Relaxed structures from a DFT study of CH3CCHCCH3 adsorbed on Co/Si-terminated CoSi(100)

They can include metastable forms and reference structures, such as a clean host or a free molecule. Learned potentials proposed many of the starting structures, and made any amorphous part.

A slab (C5Co48H7Si48), relaxed in rev-vdW-DF2 with the first 48 atoms held:
108
Lattice="12.4992 0 0 -3.1248 9.3744 0 0 0 25" pbc="T T F"
Co 0 2.219 6
Co 6.25 2.219 6
Co 3.125 5.344 6
Co 9.374 5.344 6
Co 0 8.469 6
Co 6.25 8.469 6
Si 0.983 0 6.055
Si 7.232 0 6.055
Si 4.107 3.125 6.055
Si 10.357 3.125 6.055
Si 0.983 6.25 6.055
Si 7.232 6.25 6.055
Si 4.687 0.58 6.874
Si 10.937 0.58 6.874
Co 2.468 1.562 6.929
Co 8.718 1.562 6.929
Si 1.562 3.704 6.874
Si 7.812 3.704 6.874
Co -0.657 4.687 6.929
Co 5.593 4.687 6.929
Si -1.562 6.829 6.874
Si 4.687 6.829 6.874
Co 2.468 7.812 6.929
Co 8.718 7.812 6.929
Co 4.687 2.468 8.21
Co 10.937 2.468 8.21
Co 1.562 5.593 8.21
Co 7.812 5.593 8.21
Co -1.562 8.718 8.21
Co 4.687 8.718 8.21
Si 0.58 1.562 8.264
Si 6.829 1.562 8.264
Si 3.704 4.687 8.264
Si 9.954 4.687 8.264
Si 0.58 7.812 8.264
Si 6.829 7.812 8.264
Co 5.344 0 9.139
Co 11.594 0 9.139
Si 3.125 0.983 9.084
Si 9.374 0.983 9.084
Co 2.219 3.125 9.139
Co 8.469 3.125 9.139
Si 0 4.107 9.084
Si 6.25 4.107 9.084
Co -0.906 6.25 9.139
Co 5.344 6.25 9.139
Si 3.125 7.232 9.084
Si 9.374 7.232 9.084
Co 0.023 2.212 10.421
Co 6.257 2.225 10.43
Co 3.136 5.343 10.425
Co 9.384 5.341 10.407
Co -0.003 8.466 10.43
Co 6.263 8.475 10.415
Si 7.228 0.007 10.477
Si 4.109 3.131 10.504
Si 10.368 3.121 10.477
Si 7.227 6.244 10.511
Si 0.982 6.256 10.493
Si -2.151 9.362 10.518
Si 4.688 0.567 11.306
Si 10.953 0.583 11.29
Co 2.484 1.53 11.318
Co 8.734 1.541 11.299
Si 1.58 3.696 11.299
Si 7.819 3.671 11.296
Co -0.615 4.659 11.284
Si -1.583 6.816 11.314
Si 4.692 6.833 11.291
Co 2.476 7.792 11.311
Co 5.614 4.673 11.368
Co 8.717 7.768 11.366
Co 4.729 2.478 12.621
Co 11.008 2.504 12.594
Co 7.856 5.492 12.633
Co 1.621 5.629 12.611
Co -1.544 8.713 12.649
Co 4.71 8.771 12.581
Si 10.011 4.663 12.722
Si 3.75 4.711 12.824
Si 6.824 7.904 12.782
Si 6.861 1.546 12.86
Si 0.63 1.554 12.883
Si 0.591 7.793 12.855
Co 11.565 0.001 13.386
Co 2.236 3.093 13.393
Co 8.489 3.059 13.416
Co -0.923 6.179 13.387
Co 2.203 9.32 13.417
Si 3.206 0.942 13.473
Si 9.472 0.976 13.468
Si 0.119 4.076 13.454
Co 5.397 6.301 13.454
Si 3.236 7.219 13.472
Si 6.308 3.96 13.562
Si 9.369 7.193 13.662
C 8.204 5.979 14.611
C 5.877 5.077 15.022
C 6.775 6.193 15.039
H 9.992 4.976 15.434
H 8.498 3.994 15.538
C 8.905 5.036 15.593
H 4.017 4.234 15.767
H 6.598 6.981 15.791
C 4.872 4.836 16.115
H 4.484 5.787 16.517
H 8.726 5.372 16.63
H 5.346 4.286 16.948

A slab (C5Co48H7Si48), relaxed in rev-vdW-DF2 with the first 48 atoms held:
108
Lattice="12.4992 0 0 -3.1248 9.3744 0 0 0 25" pbc="T T F"
Co 0 2.219 6
Co 6.25 2.219 6
Co 3.125 5.344 6
Co 9.374 5.344 6
Co 0 8.469 6
Co 6.25 8.469 6
Si 0.983 0 6.055
Si 7.232 0 6.055
Si 4.107 3.125 6.055
Si 10.357 3.125 6.055
Si 0.983 6.25 6.055
Si 7.232 6.25 6.055
Si 4.687 0.58 6.874
Si 10.937 0.58 6.874
Co 2.468 1.562 6.929
Co 8.718 1.562 6.929
Si 1.562 3.704 6.874
Si 7.812 3.704 6.874
Co -0.657 4.687 6.929
Co 5.593 4.687 6.929
Si -1.562 6.829 6.874
Si 4.687 6.829 6.874
Co 2.468 7.812 6.929
Co 8.718 7.812 6.929
Co 4.687 2.468 8.21
Co 10.937 2.468 8.21
Co 1.562 5.593 8.21
Co 7.812 5.593 8.21
Co -1.562 8.718 8.21
Co 4.687 8.718 8.21
Si 0.58 1.562 8.264
Si 6.829 1.562 8.264
Si 3.704 4.687 8.264
Si 9.954 4.687 8.264
Si 0.58 7.812 8.264
Si 6.829 7.812 8.264
Co 5.344 0 9.139
Co 11.594 0 9.139
Si 3.125 0.983 9.084
Si 9.374 0.983 9.084
Co 2.219 3.125 9.139
Co 8.469 3.125 9.139
Si 0 4.107 9.084
Si 6.25 4.107 9.084
Co -0.906 6.25 9.139
Co 5.344 6.25 9.139
Si 3.125 7.232 9.084
Si 9.374 7.232 9.084
Co 0.017 2.218 10.423
Co 6.266 2.226 10.418
Co 3.137 5.338 10.428
Co 9.387 5.343 10.42
Co 0.009 8.466 10.424
Co 6.26 8.475 10.427
Si 7.233 0.01 10.496
Si 4.112 3.123 10.496
Si 10.356 3.128 10.488
Si 0.982 6.248 10.492
Si 7.23 6.242 10.498
Si -2.142 9.372 10.495
Si 4.695 0.568 11.298
Si 10.948 0.565 11.302
Co 2.486 1.538 11.311
Co 8.725 1.565 11.333
Si 1.568 3.695 11.305
Si 7.828 3.689 11.315
Co -0.642 4.659 11.308
Si -1.559 6.817 11.305
Si 4.691 6.832 11.291
Co 2.481 7.79 11.302
Co 8.732 7.781 11.309
Co 5.61 4.649 11.352
Co 4.742 2.466 12.6
Co 10.996 2.478 12.587
Co 1.604 5.618 12.609
Co 7.837 5.574 12.599
Co -1.523 8.733 12.615
Co 4.736 8.763 12.614
Si 0.615 1.546 12.846
Si 3.727 4.67 12.812
Si 0.605 7.797 12.848
Si 6.871 1.571 12.879
Si 9.979 4.656 12.851
Si 6.871 7.789 12.855
Co 2.216 3.074 13.412
Co -0.919 6.195 13.408
Co 5.321 6.244 13.364
Si 3.218 7.211 13.448
Co 2.215 9.324 13.399
Co 8.47 9.316 13.406
Si 3.221 0.946 13.468
Si 9.482 0.93 13.471
Co 8.53 3.029 13.549
Si 0.093 4.072 13.472
Si 9.455 7.168 13.467
Si 6.318 4.054 13.599
C 8.428 3.273 15.373
C 6.06 3.941 15.47
H 10.507 2.704 15.75
H 3.936 3.794 15.773
C 7.228 3.575 16.091
C 9.673 3.244 16.213
C 4.819 4.281 16.224
H 4.614 5.366 16.182
H 10.012 4.288 16.365
H 9.472 2.831 17.218
H 7.262 3.548 17.193
H 4.888 3.985 17.282

A slab (C5Co48H7Si48), relaxed in rev-vdW-DF2 with the first 48 atoms held:
108
Lattice="12.4992 0 0 -3.1248 9.3744 0 0 0 25" pbc="T T F"
Co 0 2.219 6
Co 6.25 2.219 6
Co 3.125 5.344 6
Co 9.374 5.344 6
Co 0 8.469 6
Co 6.25 8.469 6
Si 0.983 0 6.055
Si 7.232 0 6.055
Si 4.107 3.125 6.055
Si 10.357 3.125 6.055
Si 0.983 6.25 6.055
Si 7.232 6.25 6.055
Si 4.687 0.58 6.874
Si 10.937 0.58 6.874
Co 2.468 1.562 6.929
Co 8.718 1.562 6.929
Si 1.562 3.704 6.874
Si 7.812 3.704 6.874
Co -0.657 4.687 6.929
Co 5.593 4.687 6.929
Si -1.562 6.829 6.874
Si 4.687 6.829 6.874
Co 2.468 7.812 6.929
Co 8.718 7.812 6.929
Co 4.687 2.468 8.21
Co 10.937 2.468 8.21
Co 1.562 5.593 8.21
Co 7.812 5.593 8.21
Co -1.562 8.718 8.21
Co 4.687 8.718 8.21
Si 0.58 1.562 8.264
Si 6.829 1.562 8.264
Si 3.704 4.687 8.264
Si 9.954 4.687 8.264
Si 0.58 7.812 8.264
Si 6.829 7.812 8.264
Co 5.344 0 9.139
Co 11.594 0 9.139
Si 3.125 0.983 9.084
Si 9.374 0.983 9.084
Co 2.219 3.125 9.139
Co 8.469 3.125 9.139
Si 0 4.107 9.084
Si 6.25 4.107 9.084
Co -0.906 6.25 9.139
Co 5.344 6.25 9.139
Si 3.125 7.232 9.084
Si 9.374 7.232 9.084
Co 0.007 2.227 10.418
Co 6.253 2.215 10.426
Co 3.147 5.332 10.422
Co 9.386 5.349 10.415
Co 0.006 8.468 10.423
Co 6.265 8.462 10.429
Si 7.236 0.001 10.492
Si 4.104 3.108 10.52
Si 10.354 3.139 10.486
Si 0.989 6.247 10.479
Si 7.233 6.248 10.503
Si -2.143 9.373 10.482
Si 4.688 0.562 11.311
Si 10.93 0.578 11.298
Co 8.726 1.541 11.304
Si 1.575 3.692 11.297
Si 7.817 3.692 11.3
Co -0.648 4.696 11.329
Co 5.615 4.651 11.322
Si -1.566 6.817 11.322
Si 4.704 6.809 11.306
Co 2.511 7.774 11.284
Co 8.722 7.791 11.335
Co 2.5 1.514 11.351
Co 10.973 2.514 12.593
Co 1.628 5.602 12.586
Co 7.864 5.601 12.625
Co -1.582 8.695 12.613
Co 4.74 8.739 12.609
Si 0.579 1.602 12.707
Co 4.718 2.446 12.653
Si 10.007 4.683 12.835
Si 0.665 7.785 12.757
Si 6.861 1.544 12.868
Si 3.745 4.646 12.869
Si 6.855 7.805 12.869
Co 2.198 3.069 13.382
Co 8.468 3.084 13.404
Co 5.344 6.189 13.411
Co 2.233 9.289 13.386
Co 8.457 9.362 13.4
Si 9.469 0.972 13.463
Si 6.343 4.049 13.473
Si 0.098 4.102 13.501
Co -0.831 6.244 13.476
Si 3.232 7.179 13.46
Si 9.329 7.175 13.569
Si 3.203 0.835 13.677
C -1.187 9.08 14.605
C -2.046 6.747 15.027
C -0.939 7.655 15.047
H 0.882 1.467 15.41
H 9.258 9.348 15.413
C 0.929 0.376 15.536
H 9.567 4.915 15.786
H -0.151 7.491 15.802
C 10.175 5.767 16.132
H 1.189 0.167 16.591
H -1.387 5.368 16.556
H 9.619 6.263 16.947

A slab (C5Co48H7Si48), relaxed in rev-vdW-DF2 with the first 48 atoms held:
108
Lattice="12.4992 0 0 -3.1248 9.3744 0 0 0 25" pbc="T T F"
Co 0 2.219 6
Co 6.25 2.219 6
Co 3.125 5.344 6
Co 9.374 5.344 6
Co 0 8.469 6
Co 6.25 8.469 6
Si 0.983 0 6.055
Si 7.232 0 6.055
Si 4.107 3.125 6.055
Si 10.357 3.125 6.055
Si 0.983 6.25 6.055
Si 7.232 6.25 6.055
Si 4.687 0.58 6.874
Si 10.937 0.58 6.874
Co 2.468 1.562 6.929
Co 8.718 1.562 6.929
Si 1.562 3.704 6.874
Si 7.812 3.704 6.874
Co -0.657 4.687 6.929
Co 5.593 4.687 6.929
Si -1.562 6.829 6.874
Si 4.687 6.829 6.874
Co 2.468 7.812 6.929
Co 8.718 7.812 6.929
Co 4.687 2.468 8.21
Co 10.937 2.468 8.21
Co 1.562 5.593 8.21
Co 7.812 5.593 8.21
Co -1.562 8.718 8.21
Co 4.687 8.718 8.21
Si 0.58 1.562 8.264
Si 6.829 1.562 8.264
Si 3.704 4.687 8.264
Si 9.954 4.687 8.264
Si 0.58 7.812 8.264
Si 6.829 7.812 8.264
Co 5.344 0 9.139
Co 11.594 0 9.139
Si 3.125 0.983 9.084
Si 9.374 0.983 9.084
Co 2.219 3.125 9.139
Co 8.469 3.125 9.139
Si 0 4.107 9.084
Si 6.25 4.107 9.084
Co -0.906 6.25 9.139
Co 5.344 6.25 9.139
Si 3.125 7.232 9.084
Si 9.374 7.232 9.084
Co 0.012 2.213 10.428
Co 6.262 2.218 10.42
Co 9.383 5.341 10.424
Co 3.135 5.35 10.427
Co 0.016 8.475 10.418
Co 6.266 8.468 10.423
Si 7.231 0.003 10.488
Si 4.105 3.117 10.497
Si 10.356 3.123 10.492
Si 7.233 6.247 10.495
Si 0.984 6.259 10.496
Si -2.138 9.373 10.496
Si 4.703 0.564 11.315
Si 10.943 0.57 11.305
Co 8.732 1.534 11.308
Si 1.567 3.707 11.291
Si 7.815 3.692 11.305
Co -0.644 4.665 11.303
Co 5.607 4.656 11.309
Si -1.555 6.817 11.298
Si 4.698 6.815 11.302
Co 2.475 7.814 11.333
Co 8.735 7.787 11.311
Co 2.486 1.524 11.352
Co 4.712 2.45 12.599
Co 10.979 2.493 12.609
Co 1.611 5.638 12.614
Co 7.852 5.609 12.615
Co -1.507 8.715 12.6
Co 4.747 8.728 12.588
Si 0.602 1.546 12.812
Si 6.854 1.531 12.849
Si 9.979 4.672 12.848
Si 6.864 7.795 12.846
Si 3.746 4.664 12.855
Si 0.622 7.821 12.879
Co 2.196 3.119 13.365
Co 8.455 3.07 13.408
Si 0.093 4.086 13.448
Co -0.909 6.199 13.399
Co 5.344 6.192 13.406
Co 8.465 9.323 13.412
Si 9.468 0.947 13.473
Si 6.331 4.043 13.468
Si 3.233 7.181 13.47
Si 9.471 7.195 13.468
Co 2.281 9.279 13.549
Si 3.193 0.929 13.599
C 5.306 0.154 15.373
C 2.937 0.816 15.47
H 0.813 0.664 15.774
H 4.225 8.874 15.794
C 4.106 0.454 16.091
C 6.556 0.137 16.206
C 1.695 1.152 16.224
H 6.967 1.166 16.231
H 1.488 2.237 16.184
H 4.141 0.43 17.193
H 1.766 0.856 17.282
H 3.225 9.225 17.252

A slab (C5Co48H7Si48), relaxed in rev-vdW-DF2 with the first 48 atoms held:
108
Lattice="12.4992 0 0 -3.1248 9.3744 0 0 0 25" pbc="T T F"
Co 0 2.219 6
Co 6.25 2.219 6
Co 3.125 5.344 6
Co 9.374 5.344 6
Co 0 8.469 6
Co 6.25 8.469 6
Si 0.983 0 6.055
Si 7.232 0 6.055
Si 4.107 3.125 6.055
Si 10.357 3.125 6.055
Si 0.983 6.25 6.055
Si 7.232 6.25 6.055
Si 4.687 0.58 6.874
Si 10.937 0.58 6.874
Co 2.468 1.562 6.929
Co 8.718 1.562 6.929
Si 1.562 3.704 6.874
Si 7.812 3.704 6.874
Co -0.657 4.687 6.929
Co 5.593 4.687 6.929
Si -1.562 6.829 6.874
Si 4.687 6.829 6.874
Co 2.468 7.812 6.929
Co 8.718 7.812 6.929
Co 4.687 2.468 8.21
Co 10.937 2.468 8.21
Co 1.562 5.593 8.21
Co 7.812 5.593 8.21
Co -1.562 8.718 8.21
Co 4.687 8.718 8.21
Si 0.58 1.562 8.264
Si 6.829 1.562 8.264
Si 3.704 4.687 8.264
Si 9.954 4.687 8.264
Si 0.58 7.812 8.264
Si 6.829 7.812 8.264
Co 5.344 0 9.139
Co 11.594 0 9.139
Si 3.125 0.983 9.084
Si 9.374 0.983 9.084
Co 2.219 3.125 9.139
Co 8.469 3.125 9.139
Si 0 4.107 9.084
Si 6.25 4.107 9.084
Co -0.906 6.25 9.139
Co 5.344 6.25 9.139
Si 3.125 7.232 9.084
Si 9.374 7.232 9.084
Co 0.011 2.223 10.417
Co 6.264 2.207 10.422
Co 3.136 5.336 10.426
Co 9.38 5.352 10.43
Co 0.03 8.478 10.419
Co 6.263 8.466 10.422
Si 0.991 0.01 10.48
Si 4.105 3.111 10.504
Si 10.353 3.132 10.481
Si 0.987 6.253 10.485
Si 7.23 6.251 10.505
Si 4.11 9.368 10.502
Si 4.705 0.564 11.306
Si 10.95 0.572 11.3
Co 8.736 1.528 11.319
Si 1.567 3.703 11.32
Si 7.813 3.686 11.306
Co 5.61 4.648 11.308
Co -0.648 4.676 11.293
Si -1.558 6.815 11.295
Si 4.703 6.816 11.3
Co 2.496 7.778 11.315
Co 8.718 7.814 11.334
Co 2.477 1.558 11.372
Co 4.708 2.447 12.621
Co 10.965 2.497 12.583
Co 1.593 5.613 12.602
Co 7.854 5.6 12.625
Co -1.511 8.704 12.555
Co 4.766 8.732 12.624
Si 0.583 1.582 12.746
Si 3.719 4.657 12.803
Si 9.98 4.669 12.846
Si 0.605 7.79 12.839
Si 6.847 1.538 12.855
Si 6.899 7.801 12.896
Co 8.464 3.059 13.412
Co -0.926 6.205 13.421
Co 5.34 6.186 13.394
Co 2.229 9.298 13.406
Si 9.505 0.947 13.47
Si 6.329 4.045 13.469
Si 0.032 4.097 13.467
Si 3.236 7.176 13.464
Si 9.477 7.191 13.482
Co 8.609 9.322 13.522
Si 3.192 0.848 13.565
Co 2.133 3.128 13.562
C 2.15 1.601 14.982
H 2.709 3.751 15.101
C 12.372 0.368 15.275
C 1.001 1.037 15.68
C 2.827 2.736 15.685
H 3.918 2.644 15.778
H 7.964 8.26 16.224
H 10.48 0.537 16.311
C 8.279 9.307 16.354
H 2.355 2.986 16.647
H 1.04 1.247 16.762
H 11.84 0.042 17.363
